Relaxed point defects in Ag5InGa24Se40 (P1)

Each is one defect in a periodic cell, named by the atoms that it adds and removes. Nearby atoms may have rearranged, and its site needn't be the most stable one. Unless it was free, the lattice is the bulk crystal's, which may come from another functional.

Ga in place of one Se atom (Ag10Ga49In2Se79, charge -1), loosely relaxed in r2SCAN+rVV10:
140
Lattice="1.2173 11.1789 -0.0015 3.1764 -0.3556 11.8121 22.1906 -5.23 -11.8002" pbc="T T T"
Se 20.777 -0.798 -10.712
Ga 22.705 3.348 -9.615
Ga 21.803 -2.362 -9.276
Se 17.725 -0.421 -8.844
Se 18.357 5.13 -8.85
Se 20.809 2.086 -8.255
Se 19.953 -3.538 -8.18
Ga 23.743 4.711 -7.949
Ga 16.155 1.098 -7.767
Ga 16.783 6.647 -7.758
Se 23.1 -0.951 -7.689
Ga 19.285 3.636 -7.186
Ga 18.541 -1.905 -7.139
Ga 22.354 6.18 -6.597
Se 14.601 -0.162 -6.48
Ga 21.588 0.571 -6.547
Se 15.205 5.408 -6.476
Se 16.694 -3.106 -6.066
Se 17.379 2.496 -6.118
In 24.052 -2.584 -5.869
Ga 12.912 1.306 -5.673
Ga 13.524 6.891 -5.679
Se 19.807 -0.703 -5.405
Se 20.477 4.889 -5.45
Se 11.145 -0.029 -4.764
Se 22.761 1.753 -4.83
Se 11.755 5.559 -4.772
Se 22.068 -3.767 -4.694
Ga 18.952 6.539 -4.476
Ga 18.306 0.992 -4.446
Se 13.596 -2.858 -4.069
Se 14.218 2.731 -4.076
Se 16.494 -0.37 -3.474
Ag 9.616 1.697 -3.518
Se 17.115 5.209 -3.477
Ag 10.24 7.29 -3.523
Ga 23.757 0.262 -3.158
Ga 24.404 5.838 -3.104
Se 18.986 -3.265 -3.004
Ga 12.003 -1.332 -2.996
Se 19.609 2.337 -3.006
Ga 12.622 4.258 -3.006
Se 22.567 4.463 -2.517
Se 21.995 -1.116 -2.396
Ga 15.024 1.221 -2.376
Ga 15.639 6.801 -2.387
Se 7.629 0.474 -2.319
Se 8.267 6.053 -2.329
Se 25.079 1.713 -1.86
Se 24.502 -3.883 -1.781
Ga 17.492 -1.893 -1.771
Ga 18.112 3.706 -1.768
Se 11.066 2.99 -1.738
Se 11.655 8.591 -1.727
Se 13.169 0.053 -1.308
Se 13.78 5.641 -1.315
Ag 20.365 0.555 -1.235
Ag 21.038 6.139 -1.238
Ga 8.745 -1.113 -0.909
Ga 9.376 4.464 -0.918
Se 15.653 -3.162 -0.678
Se 16.266 2.435 -0.674
Ga 23.436 3.08 -0.741
Ga 22.912 -2.479 -0.625
Se 5.259 6.572 -0.514
Se 4.602 0.978 -0.434
Ag 25.911 -0.052 -0.188
Se 18.435 -0.667 0.008
Se 7.608 3.133 0
Se 19.076 4.936 -0.001
Ag 26.549 5.579 -0.014
Se 8.2 8.724 0.004
Ga 14.174 -1.471 0.32
Ga 14.781 4.121 0.321
Se 21.253 -3.768 0.529
Se 21.844 1.792 0.511
Ga 3.655 7.95 0.64
Se 10.045 0.309 0.703
Ga 3.004 2.339 0.741
Se 10.664 5.898 0.695
Se 24.446 4.405 0.954
Ag 5.482 -0.753 1.299
Se 12.95 2.793 1.3
Ag 6.105 4.862 1.265
Se 13.557 8.385 1.298
Ga 19.631 -2.265 1.376
Ga 20.248 3.318 1.365
Se 1.908 6.714 1.686
Se 15.448 -0.109 1.779
Ga 8.457 1.842 1.774
Se 16.054 5.491 1.774
Ga 9.073 7.432 1.765
Se 1.206 1.152 1.982
Se 17.852 -3.578 2.308
Se 18.441 2.038 2.292
Ga 10.873 -1.194 2.396
Se 4.08 3.699 2.431
Ga 11.484 4.397 2.393
Se 4.639 9.287 2.447
Ga 13.95 1.27 3.001
Ga 14.555 6.864 3.001
Se 6.886 0.602 3.075
Se 7.498 6.207 3.056
Se 9.626 3.233 3.454
Se 10.232 8.822 3.454
Ag 16.363 -1.839 3.557
Ag 16.951 3.764 3.556
Ga 5.247 2.17 3.796
Ga 5.832 7.738 3.807
Se 12.11 0.026 4.1
Se 12.717 5.616 4.102
Se 14.948 2.535 4.735
Se 15.564 8.125 4.733
Se 3.444 0.821 4.832
Se 4.096 6.364 4.804
Ga 10.625 1.716 5.097
Ga 11.226 7.304 5.098
Se 6.526 3.489 5.488
Se 7.103 9.098 5.491
In 2.555 8.399 5.721
Se 8.811 0.37 6.054
Se 9.404 5.976 6.069
Se 11.934 3.084 6.511
Se 12.543 8.669 6.508
Ga 4.37 -0.525 6.63
Ga 5.011 5.07 6.577
Ga 7.358 1.958 7.197
Ga 7.929 7.558 7.209
Se 3.27 3.877 7.747
Ga 9.814 -1.155 7.753
Ga 10.418 4.436 7.756
Se 3.899 9.456 7.812
Se 5.521 0.804 8.286
Se 6.113 6.351 8.305
Se 9.235 8.777 8.845
Se 8.64 3.168 8.853
Ga 6.491 -0.784 9.974
Ga 7.093 4.757 10.006
Se 5.324 3.347 10.725
Se 5.938 9.033 10.721

Ga in place of one Se atom (Ag10Ga49In2Se79, charge -3), relaxed in r2SCAN+rVV10:
140
Lattice="1.2173 11.1789 -0.0015 3.1764 -0.3556 11.8121 22.1906 -5.23 -11.8002" pbc="T T T"
Se 20.76 -0.806 -10.695
Se 21.332 4.693 -10.705
Ga 21.793 -2.358 -9.244
Ga 22.816 3.491 -9.141
Se 17.725 -0.473 -8.839
Se 18.359 5.073 -8.817
Se 20.724 1.982 -8.21
Se 20.075 -3.649 -8.109
Ga 16.174 1.053 -7.765
Ga 16.799 6.609 -7.763
Se 23.087 -0.946 -7.654
Ga 18.602 -2.024 -7.188
Ga 19.273 3.566 -7.125
Ga 22.585 5.73 -6.668
Se 14.585 -0.189 -6.483
Ga 21.527 0.515 -6.485
Se 15.196 5.385 -6.478
In 24.38 3.324 -6.172
Se 16.693 -3.138 -6.091
Se 17.325 2.446 -6.087
In 23.971 -2.637 -5.856
Ga 12.92 1.296 -5.682
Ga 13.537 6.877 -5.681
Se 19.752 -0.796 -5.38
Se 20.39 4.835 -5.406
Se 11.147 -0.025 -4.763
Se 11.76 5.557 -4.764
Se 22.044 -3.889 -4.715
Se 22.642 1.671 -4.735
Ga 18.294 0.929 -4.454
Ga 18.904 6.475 -4.496
Se 13.603 -2.875 -4.065
Se 14.211 2.719 -4.069
Ag 9.614 1.715 -3.536
Ag 10.24 7.304 -3.539
Se 16.465 -0.404 -3.45
Se 17.052 5.182 -3.439
Ga 23.714 0.214 -3.117
Ga 24.429 5.849 -3.105
Se 18.939 -3.336 -2.997
Ga 12.02 -1.337 -3.008
Se 19.566 2.27 -2.975
Ga 12.623 4.249 -3.001
Se 21.971 -1.2 -2.36
Ga 15.025 1.207 -2.367
Se 22.624 4.44 -2.443
Ga 15.617 6.785 -2.359
Se 7.65 0.474 -2.335
Se 8.272 6.068 -2.345
Ga 17.495 -1.931 -1.766
Se 25.072 1.662 -1.844
Ga 18.105 3.684 -1.761
Se 24.519 -3.891 -1.748
Se 11.057 2.991 -1.74
Se 11.677 8.584 -1.743
Se 13.157 0.051 -1.306
Se 13.742 5.64 -1.292
Ag 20.391 0.513 -1.207
Ag 21.057 6.114 -1.222
Ga 8.773 -1.112 -0.932
Ga 9.374 4.48 -0.928
Se 15.628 -3.168 -0.658
Se 16.243 2.424 -0.656
Ga 22.918 -2.524 -0.585
Ga 23.527 3.092 -0.645
Se 5.252 6.625 -0.553
Se 4.599 1.044 -0.527
Ag 25.937 -0.009 -0.072
Se 18.423 -0.703 0.016
Se 7.615 3.15 -0.015
Se 19.067 4.906 0.008
Ag 26.494 5.552 0.029
Se 8.228 8.745 -0.019
Ga 14.165 -1.473 0.322
Ga 14.767 4.115 0.321
Se 21.856 1.781 0.521
Se 21.252 -3.818 0.577
Ga 3.042 2.504 0.622
Ga 3.611 7.95 0.636
Se 10.061 0.317 0.69
Se 10.659 5.91 0.694
Ag 5.563 -0.619 1.214
Ag 6.127 4.927 1.216
Se 12.94 2.797 1.315
Se 13.551 8.389 1.311
Ga 19.637 -2.299 1.379
Ga 20.266 3.295 1.371
Se 15.438 -0.119 1.788
Se 1.288 1.329 1.792
Ga 8.462 1.855 1.757
Se 16.045 5.473 1.781
Se 1.917 6.772 1.769
Ga 9.05 7.444 1.762
Se 17.845 -3.611 2.311
Se 18.452 2.003 2.297
Se 4.804 9.282 2.318
Ga 10.865 -1.184 2.396
Se 4.116 3.777 2.388
Ga 11.474 4.409 2.396
Ga 13.945 1.266 3.008
Ga 14.556 6.86 3.005
Se 6.902 0.653 3.069
Se 7.502 6.216 3.059
Se 9.625 3.244 3.448
Se 10.226 8.839 3.446
Ag 16.367 -1.866 3.548
Ag 16.968 3.733 3.546
Ga 2.298 10.331 3.643
Ga 5.268 2.26 3.795
Ga 5.785 7.723 3.818
Se 12.101 0.034 4.103
Se 12.708 5.633 4.1
Se 14.947 2.531 4.738
Se 15.562 8.115 4.741
Se 3.481 0.895 4.767
Se 4.023 6.436 4.807
Ga 10.613 1.728 5.099
Ga 11.218 7.326 5.098
Se 7.083 9.138 5.444
Se 6.556 3.572 5.494
Se 8.799 0.403 6.056
Se 9.4 6.012 6.059
Se 11.928 3.105 6.5
Ga 4.941 5.118 6.53
Se 12.536 8.692 6.506
Ga 4.289 -0.519 6.583
Ga 7.317 2.003 7.186
Ga 7.897 7.619 7.166
Ga 9.787 -1.139 7.746
Se 3.243 3.871 7.716
Ga 10.401 4.458 7.74
Se 3.857 9.458 7.768
Se 5.491 0.808 8.238
Se 6.091 6.417 8.244
Se 8.633 3.207 8.831
Se 9.211 8.807 8.825
Ga 7.092 4.857 9.925
Ga 6.439 -0.752 9.963
Se 5.328 3.467 10.616
Se 5.911 9.049 10.715

Ga in place of one Se atom (Ag10Ga49In2Se79, charge +2, atomic moments summing to 0.7 μB), loosely relaxed in r2SCAN+rVV10:
140
Lattice="1.2173 11.1789 -0.0015 3.1764 -0.3556 11.8121 22.1906 -5.23 -11.8002" pbc="T T T"
Se 20.795 -0.824 -10.679
Se 21.428 4.774 -10.67
Ga 21.887 -2.354 -9.267
Ga 22.52 3.207 -9.296
Se 17.75 -0.494 -8.795
Se 18.353 5.098 -8.787
Se 20.057 -3.651 -8.181
Se 20.664 1.946 -8.184
Ga 16.148 1.029 -7.735
Se 23.74 4.64 -7.654
Ga 16.741 6.615 -7.728
Se 23.137 -0.948 -7.641
Ga 18.572 -2.009 -7.113
Ga 19.181 3.582 -7.11
Ga 21.553 0.484 -6.47
Ga 22.163 6.055 -6.47
Se 14.576 -0.187 -6.436
Se 15.167 5.381 -6.441
Se 16.71 -3.16 -6.048
Se 17.318 2.43 -6.045
In 24.051 -2.625 -5.859
In 24.67 2.934 -5.902
Ga 12.904 1.325 -5.674
Ga 13.491 6.884 -5.661
Se 19.804 -0.796 -5.343
Se 20.407 4.794 -5.338
Se 11.129 -0.018 -4.773
Se 22.078 -3.883 -4.717
Se 22.684 1.72 -4.724
Se 11.695 5.571 -4.73
Ga 18.285 0.928 -4.391
Ga 18.884 6.516 -4.391
Se 13.578 -2.865 -4.064
Se 14.118 2.753 -4.007
Ag 9.77 1.827 -3.575
Ag 10.194 7.301 -3.486
Se 16.462 -0.4 -3.431
Se 17.072 5.173 -3.431
Se 18.966 -3.302 -2.957
Ga 12.023 -1.299 -3.002
Ga 23.774 0.235 -3.027
Se 19.589 2.277 -2.952
Ga 24.4 5.81 -3.039
Ga 12.517 4.284 -2.926
Se 22.019 -1.182 -2.364
Se 7.727 0.529 -2.412
Ga 15.011 1.236 -2.354
Se 22.625 4.421 -2.373
Ga 15.606 6.803 -2.367
Se 8.194 6.053 -2.291
Se 24.543 -3.934 -1.751
Se 25.136 1.699 -1.78
Ga 17.477 -1.905 -1.72
Ga 18.103 3.681 -1.721
Se 11.621 8.663 -1.742
Se 10.916 3.03 -1.602
Se 13.14 0.086 -1.299
Se 13.741 5.66 -1.28
Ag 20.433 0.531 -1.172
Ag 21.034 6.131 -1.189
Ga 6.369 2.256 -1.124
Ga 8.795 -1.044 -0.815
Se 15.624 -3.164 -0.653
Ga 9.237 4.516 -0.729
Ga 22.932 -2.537 -0.576
Se 16.251 2.433 -0.639
Ga 23.542 3.087 -0.577
Se 4.439 0.857 -0.373
Se 5.289 6.393 -0.362
Se 18.476 -0.691 0.04
Se 19.088 4.908 0.037
Ag 0.621 5.598 -0.001
Se 8.225 8.768 -0.039
Ag 0.076 0.006 0.058
Ga 14.151 -1.45 0.31
Ga 14.782 4.144 0.332
Se 21.285 -3.818 0.585
Se 21.905 1.788 0.581
Ag 6.93 4.121 0.64
Se 10.006 0.492 0.671
Ga 3.013 2.618 0.687
Se 10.69 5.962 0.697
Ga 3.72 7.947 0.71
Se 12.949 2.825 1.313
Se 13.507 8.445 1.285
Ga 19.643 -2.305 1.407
Ag 5.638 -0.748 1.398
Ga 20.257 3.293 1.402
Ga 8.411 2.205 1.643
Se 15.449 -0.119 1.776
Se 16.054 5.521 1.777
Ga 9.104 7.483 1.756
Se 1.41 1.336 1.905
Se 1.954 6.807 1.891
Se 4.59 3.825 2.083
Se 17.85 -3.599 2.329
Se 18.468 1.991 2.32
Ga 10.833 -1.093 2.351
Ga 11.54 4.465 2.41
Se 4.756 9.302 2.426
Se 7.464 6.106 2.809
Se 7.005 0.764 2.989
Ga 13.984 1.298 2.986
Ga 14.572 6.937 2.98
Se 10.203 8.891 3.44
Se 9.665 3.348 3.472
Ag 16.97 3.764 3.522
Ag 16.364 -1.841 3.562
Ga 5.282 2.228 3.717
Ga 5.88 7.669 3.702
Se 12.107 0.051 4.069
Se 12.751 5.693 4.109
Se 3.473 0.885 4.703
Se 14.957 2.56 4.728
Se 4.061 6.368 4.755
Se 15.554 8.147 4.757
Ga 10.646 1.744 5.024
Ga 11.255 7.378 5.054
Se 6.51 3.557 5.448
Se 7.138 9.057 5.39
Se 8.787 0.402 5.988
Se 9.426 6.004 5.997
Ga 4.366 -0.546 6.456
Se 11.964 3.104 6.455
Ga 4.972 5.083 6.578
Se 12.534 8.717 6.552
Ga 7.273 1.932 7.079
Ga 7.955 7.557 7.14
Ga 9.72 -1.12 7.682
Ga 10.502 4.498 7.674
Se 3.881 9.47 7.692
Se 3.259 3.875 7.757
Se 5.471 0.763 8.204
Se 6.103 6.434 8.262
Se 8.544 3.276 8.692
Se 9.243 8.751 8.837
Ga 6.426 -0.861 9.826
Ga 7.032 4.897 9.984
Se 5.293 3.441 10.625
Se 5.95 8.972 10.752

Ga in place of one Se atom (Ag10Ga49In2Se79, charge -2, atomic moments summing to 0.6 μB), loosely relaxed in r2SCAN+rVV10:
140
Lattice="1.2173 11.1789 -0.0015 3.1764 -0.3556 11.8121 22.1906 -5.23 -11.8002" pbc="T T T"
Se 20.773 -0.8 -10.703
Ga 22.732 3.387 -9.424
Ga 21.805 -2.367 -9.269
Se 17.721 -0.436 -8.851
Se 18.358 5.115 -8.846
Se 20.759 2.033 -8.253
Se 20 -3.577 -8.146
Ga 24.028 4.894 -8.057
Ga 16.163 1.089 -7.774
Ga 16.79 6.64 -7.769
Se 23.09 -0.952 -7.674
Ga 18.563 -1.943 -7.165
Ga 19.287 3.617 -7.174
Ga 22.431 6.02 -6.606
Se 14.595 -0.162 -6.487
Ga 21.569 0.559 -6.528
Se 15.202 5.406 -6.485
Se 16.691 -3.113 -6.084
Se 17.361 2.488 -6.117
In 24.622 3.233 -6.113
In 24.02 -2.614 -5.868
Ga 12.916 1.311 -5.677
Ga 13.531 6.89 -5.681
Se 19.784 -0.729 -5.403
Se 20.433 4.873 -5.432
Se 11.148 -0.022 -4.767
Se 22.713 1.723 -4.794
Se 11.76 5.563 -4.767
Se 22.053 -3.809 -4.69
Ga 18.302 0.978 -4.459
Ga 18.919 6.515 -4.486
Se 13.598 -2.862 -4.067
Se 14.216 2.733 -4.075
Se 16.481 -0.372 -3.472
Ag 9.615 1.7 -3.519
Se 17.077 5.198 -3.463
Ag 10.239 7.291 -3.519
Ga 23.733 0.244 -3.145
Ga 24.416 5.842 -3.103
Se 18.958 -3.288 -3.009
Ga 12.01 -1.328 -3.003
Se 19.59 2.319 -3.001
Ga 12.622 4.258 -3.002
Se 22.584 4.458 -2.498
Se 21.982 -1.149 -2.378
Ga 15.022 1.221 -2.375
Ga 15.623 6.794 -2.375
Se 7.642 0.47 -2.319
Se 8.272 6.053 -2.326
Se 25.073 1.689 -1.854
Se 24.506 -3.886 -1.762
Ga 17.488 -1.9 -1.778
Ga 18.103 3.7 -1.77
Se 11.065 2.991 -1.737
Se 11.669 8.592 -1.732
Se 13.165 0.054 -1.308
Se 13.758 5.644 -1.302
Ag 20.373 0.548 -1.233
Ag 21.045 6.137 -1.243
Ga 8.759 -1.114 -0.908
Ga 9.378 4.467 -0.909
Se 15.639 -3.156 -0.676
Se 16.254 2.433 -0.669
Ga 23.47 3.089 -0.715
Ga 22.916 -2.492 -0.605
Se 4.603 1.002 -0.472
Se 5.261 6.588 -0.517
Ag 25.925 -0.041 -0.146
Se 18.428 -0.676 0.003
Se 7.613 3.136 0.002
Se 19.073 4.927 -0.006
Ag 26.544 5.578 0.011
Se 8.219 8.726 0.002
Ga 14.169 -1.469 0.324
Ga 14.772 4.12 0.319
Se 21.247 -3.783 0.543
Se 21.846 1.794 0.506
Ga 3.639 7.944 0.648
Se 10.052 0.309 0.709
Ga 3.01 2.413 0.676
Se 10.667 5.899 0.704
Se 24.478 4.372 1.003
Ag 5.508 -0.709 1.267
Se 12.946 2.796 1.31
Ag 6.114 4.879 1.258
Se 13.554 8.387 1.307
Ga 19.629 -2.273 1.37
Ga 20.255 3.314 1.362
Se 1.903 6.73 1.72
Se 15.445 -0.11 1.783
Ga 8.455 1.842 1.778
Se 16.049 5.487 1.77
Ga 9.066 7.429 1.773
Se 1.263 1.225 1.915
Se 17.843 -3.585 2.302
Se 18.442 2.032 2.288
Ga 10.872 -1.191 2.405
Se 4.096 3.718 2.414
Ga 11.477 4.397 2.404
Se 4.712 9.271 2.403
Ga 13.948 1.269 3.006
Ga 14.557 6.863 3.003
Se 6.893 0.608 3.077
Se 7.51 6.194 3.066
Se 9.626 3.23 3.464
Ag 16.956 3.759 3.547
Se 10.235 8.823 3.457
Ag 16.364 -1.846 3.554
Ga 5.241 2.182 3.795
Ga 5.821 7.715 3.813
Se 12.113 0.027 4.108
Se 12.719 5.62 4.103
Se 14.948 2.54 4.734
Se 15.564 8.125 4.735
Se 3.44 0.826 4.801
Se 4.072 6.384 4.814
Ga 10.626 1.715 5.107
Ga 11.229 7.308 5.104
Se 6.533 3.504 5.49
Se 7.098 9.108 5.472
Se 8.813 0.378 6.062
Se 9.409 5.986 6.07
Se 11.939 3.09 6.511
Se 12.544 8.674 6.515
Ga 4.336 -0.53 6.611
Ga 4.992 5.08 6.561
Ga 7.341 1.969 7.197
Ga 7.922 7.581 7.191
Se 3.255 3.874 7.732
Ga 9.805 -1.155 7.758
Ga 10.417 4.44 7.755
Se 3.885 9.453 7.807
Se 5.51 0.795 8.268
Se 6.113 6.376 8.279
Se 8.64 3.182 8.842
Se 9.226 8.784 8.842
Ga 6.471 -0.777 9.978
Ga 7.101 4.802 9.973
Se 5.33 3.402 10.656
Se 5.929 9.032 10.727

Ga in place of one Ag atom (Ag9Ga49In2Se80, charge +2), relaxed in r2SCAN+rVV10:
140
Lattice="1.2173 11.1789 -0.0015 3.1764 -0.3556 11.8121 22.1906 -5.23 -11.8002" pbc="T T T"
Se 21.518 4.813 -10.774
Se 20.782 -0.787 -10.678
Ga 21.807 -2.364 -9.275
Ga 22.544 3.231 -9.234
Se 17.745 -0.492 -8.802
Se 18.375 5.097 -8.813
Se 20.024 -3.661 -8.163
Se 20.66 1.987 -8.225
Se 23.116 -0.981 -7.702
Ga 16.124 1.023 -7.739
Ga 16.737 6.611 -7.747
Se 23.746 4.671 -7.627
Ga 18.536 -1.998 -7.109
Ga 19.157 3.595 -7.109
Se 14.579 -0.218 -6.458
Ga 21.539 0.468 -6.529
Se 15.195 5.362 -6.466
Ga 22.148 6.064 -6.441
Se 16.7 -3.17 -6.055
Se 17.326 2.417 -6.052
Ga 12.898 1.288 -5.659
Ga 13.516 6.871 -5.664
Se 19.806 -0.785 -5.372
Se 20.399 4.793 -5.337
Se 11.135 -0.048 -4.763
Se 22.672 1.702 -4.773
Se 11.748 5.542 -4.765
Se 22.103 -3.848 -4.712
Ga 18.276 0.923 -4.377
Ga 18.87 6.516 -4.38
Se 13.611 -2.886 -4.064
Se 14.212 2.711 -4.065
Ag 9.627 1.701 -3.529
Ag 10.239 7.284 -3.525
Se 16.471 -0.423 -3.44
Se 17.08 5.16 -3.435
Ga 23.789 0.225 -3.093
Ga 24.394 5.763 -3.133
Se 18.977 -3.287 -2.985
Ga 12.006 -1.352 -3.004
Se 19.6 2.269 -2.954
Ga 12.611 4.244 -2.998
Se 22.054 -1.213 -2.385
Ga 15.002 1.209 -2.357
Se 22.584 4.454 -2.419
Ga 15.609 6.792 -2.352
Se 7.632 0.493 -2.321
Se 8.232 6.084 -2.326
Se 25.139 1.7 -1.831
Se 24.524 -4.026 -1.652
Ga 17.468 -1.917 -1.725
Se 11.047 2.987 -1.73
Ga 18.076 3.652 -1.726
Se 11.668 8.569 -1.732
Se 13.16 0.033 -1.306
Se 13.763 5.626 -1.297
Ag 20.475 0.528 -1.182
Ag 20.996 6.157 -1.199
Ga 8.775 -1.111 -0.942
Ga 9.371 4.485 -0.937
Ga 23.516 3.066 -0.704
Se 15.649 -3.183 -0.644
Se 16.256 2.398 -0.641
Ga 22.874 -2.488 -0.521
Se 4.628 1.014 -0.53
Se 5.174 6.69 -0.538
Se 18.506 -0.687 0.012
Se 7.588 3.169 -0.012
Se 19.089 4.891 0.018
Ga 26.574 5.586 0.007
Se 8.22 8.733 -0.029
Ga 14.161 -1.474 0.338
Ga 14.77 4.113 0.337
Ga 3.087 2.48 0.54
Se 21.267 -3.823 0.587
Se 21.95 1.829 0.57
Se 10.057 0.316 0.678
Se 10.668 5.903 0.68
Ga 3.646 8.031 0.716
Ag 5.563 -0.693 1.226
Ag 6.093 4.936 1.194
Se 12.947 2.78 1.303
Se 13.555 8.369 1.299
Ga 19.62 -2.295 1.413
Ga 20.247 3.299 1.4
Se 1.218 1.223 1.687
Ga 8.495 1.874 1.734
Ga 9.096 7.445 1.738
Se 15.454 -0.12 1.783
Se 16.057 5.472 1.782
Se 1.909 6.838 1.868
Se 17.847 -3.613 2.307
Se 18.477 1.978 2.298
Ga 10.884 -1.186 2.378
Se 4.036 3.741 2.358
Ga 11.495 4.403 2.381
Se 4.71 9.376 2.399
Se 6.899 0.645 3.037
Ga 13.953 1.263 3.006
Se 7.486 6.212 3.024
Ga 14.562 6.859 3.007
Se 9.625 3.252 3.44
Se 10.228 8.841 3.431
Ag 16.342 -1.864 3.547
Ag 16.958 3.722 3.534
Ga 5.279 2.228 3.7
Ga 5.885 7.801 3.72
Se 12.111 0.017 4.101
Se 12.72 5.614 4.098
Se 3.457 0.864 4.712
Se 14.963 2.523 4.737
Se 4.075 6.417 4.737
Se 15.565 8.111 4.748
Ga 10.642 1.73 5.064
Ga 11.244 7.324 5.059
Se 6.513 3.563 5.422
Se 7.135 9.137 5.417
In 1.906 2.607 5.894
In 2.5 8.152 5.894
Se 8.799 0.41 6.041
Se 9.413 5.996 6.034
Ga 4.404 -0.484 6.487
Se 11.943 3.086 6.498
Ga 5.013 5.104 6.538
Se 12.525 8.675 6.518
Ga 7.368 2.025 7.14
Ga 7.964 7.59 7.136
Ga 9.825 -1.111 7.742
Se 3.262 3.891 7.716
Ga 10.456 4.468 7.725
Se 3.889 9.479 7.685
Se 5.465 0.866 8.194
Se 6.096 6.445 8.231
Se 8.622 3.231 8.816
Se 9.185 8.819 8.829
Ga 6.502 -0.677 9.844
Ga 7.102 4.855 9.894
Se 5.299 3.497 10.639
Se 5.853 9.203 10.767
Ag 3.782 5.263 11.779

Ga in place of one In atom (Ag10Ga49InSe80, charge -2), relaxed in r2SCAN+rVV10:
140
Lattice="1.2173 11.1789 -0.0015 3.1764 -0.3556 11.8121 22.1906 -5.23 -11.8002" pbc="T T T"
Ag 22.184 -5.209 -11.788
Se 20.768 -0.81 -10.69
Se 21.342 4.76 -10.749
Ga 21.889 -2.357 -9.313
Ga 22.508 3.303 -9.298
Se 17.713 -0.477 -8.851
Se 18.35 5.092 -8.825
Se 20.016 -3.617 -8.218
Se 20.649 1.944 -8.215
Ga 16.152 1.045 -7.771
Ga 16.75 6.598 -7.763
Se 23.093 -0.93 -7.668
Se 23.678 4.696 -7.702
Ga 18.535 -2.007 -7.173
Ga 19.212 3.573 -7.152
Ga 22.185 6.087 -6.554
Se 14.588 -0.199 -6.484
Ga 21.524 0.476 -6.466
Se 15.175 5.361 -6.484
Se 16.669 -3.169 -6.085
Se 17.325 2.439 -6.083
Ga 24.637 2.88 -5.869
Ga 12.918 1.29 -5.679
Ga 13.522 6.872 -5.682
Se 19.735 -0.819 -5.404
Se 20.399 4.824 -5.393
Se 22.082 -3.864 -4.775
Se 11.15 -0.032 -4.767
Se 11.755 5.551 -4.765
Se 22.436 1.684 -4.68
Ga 18.884 6.51 -4.45
Ga 18.3 0.919 -4.442
Se 13.604 -2.876 -4.079
Se 14.222 2.713 -4.077
Se 16.47 -0.403 -3.457
Ag 9.625 1.714 -3.536
Se 17.074 5.177 -3.456
Ag 10.255 7.305 -3.525
Ga 23.656 0.24 -3.154
Ga 24.486 5.816 -3.123
Se 18.96 -3.323 -2.994
Ga 12.017 -1.341 -3.009
Se 19.573 2.284 -2.988
Ga 12.624 4.241 -3.01
Se 22.645 4.464 -2.456
Se 21.958 -1.216 -2.374
Ga 15.018 1.208 -2.368
Ga 15.624 6.79 -2.379
Se 7.663 0.48 -2.329
Se 8.289 6.082 -2.318
Se 25.057 1.647 -1.856
Se 24.514 -3.873 -1.766
Ga 17.486 -1.923 -1.768
Se 11.073 2.984 -1.74
Ga 18.09 3.66 -1.748
Se 11.686 8.589 -1.731
Se 13.166 0.042 -1.31
Se 13.767 5.635 -1.317
Ag 20.401 0.519 -1.22
Ag 21.052 6.107 -1.226
Ga 8.783 -1.1 -0.918
Ga 9.397 4.482 -0.921
Se 15.642 -3.176 -0.671
Se 16.234 2.417 -0.651
Ga 23.526 3.085 -0.679
Ga 22.918 -2.515 -0.597
Se 4.601 1.028 -0.516
Se 5.224 6.639 -0.483
Se 18.438 -0.698 0.004
Ag 25.968 0.049 -0.009
Se 7.634 3.152 -0.01
Se 19.072 4.908 0.002
Se 8.243 8.751 -0.014
Ga 14.174 -1.476 0.322
Ga 14.76 4.116 0.324
Se 21.87 1.795 0.509
Se 21.251 -3.812 0.565
Ga 3.035 2.467 0.637
Se 10.079 0.325 0.699
Se 10.714 5.902 0.678
Ga 3.647 8.058 0.689
Ag 5.526 -0.67 1.227
Ag 6.175 4.932 1.24
Se 12.942 2.79 1.311
Se 13.563 8.389 1.303
Ga 19.624 -2.303 1.369
Ga 20.259 3.296 1.357
Ga 9.119 7.451 1.74
Se 15.45 -0.115 1.778
Ga 8.474 1.857 1.765
Se 16.047 5.482 1.766
Se 1.332 1.274 1.867
Se 1.904 6.878 1.867
Se 17.836 -3.611 2.303
Se 18.459 2.002 2.287
Ga 10.888 -1.176 2.401
Se 4.139 3.76 2.368
Ga 11.48 4.404 2.4
Se 4.769 9.321 2.428
Ga 13.95 1.266 3.002
Se 7.587 6.221 3.044
Ga 14.552 6.858 3
Se 6.902 0.639 3.057
Se 10.256 8.845 3.447
Ag 16.353 -1.861 3.54
Se 9.637 3.24 3.46
Ag 16.948 3.731 3.516
Ga 5.266 2.232 3.769
Ga 5.883 7.731 3.786
Se 12.126 0.033 4.107
Se 12.72 5.626 4.103
Se 14.959 2.526 4.734
Se 4.18 6.323 4.695
Se 15.566 8.111 4.734
Se 3.486 0.847 4.76
Ga 10.637 1.729 5.111
Ga 11.232 7.325 5.1
Se 6.555 3.513 5.481
Se 7.141 9.137 5.459
In 1.884 2.612 5.88
Se 8.833 0.392 6.065
Se 9.416 6.004 6.065
Se 11.943 3.113 6.512
Ga 5.012 5.096 6.508
Se 12.554 8.681 6.512
Ga 4.39 -0.478 6.588
Ga 7.377 2.004 7.208
Ga 7.927 7.608 7.18
Se 3.228 3.927 7.692
Ga 9.813 -1.147 7.756
Ga 10.429 4.479 7.76
Se 3.945 9.531 7.754
Se 6.104 6.403 8.247
Se 5.535 0.839 8.259
Se 9.229 8.797 8.842
Se 8.659 3.24 8.863
Ga 6.456 -0.755 9.953
Ga 7.101 4.865 9.96
Se 5.317 3.495 10.674
Se 5.913 9.048 10.714
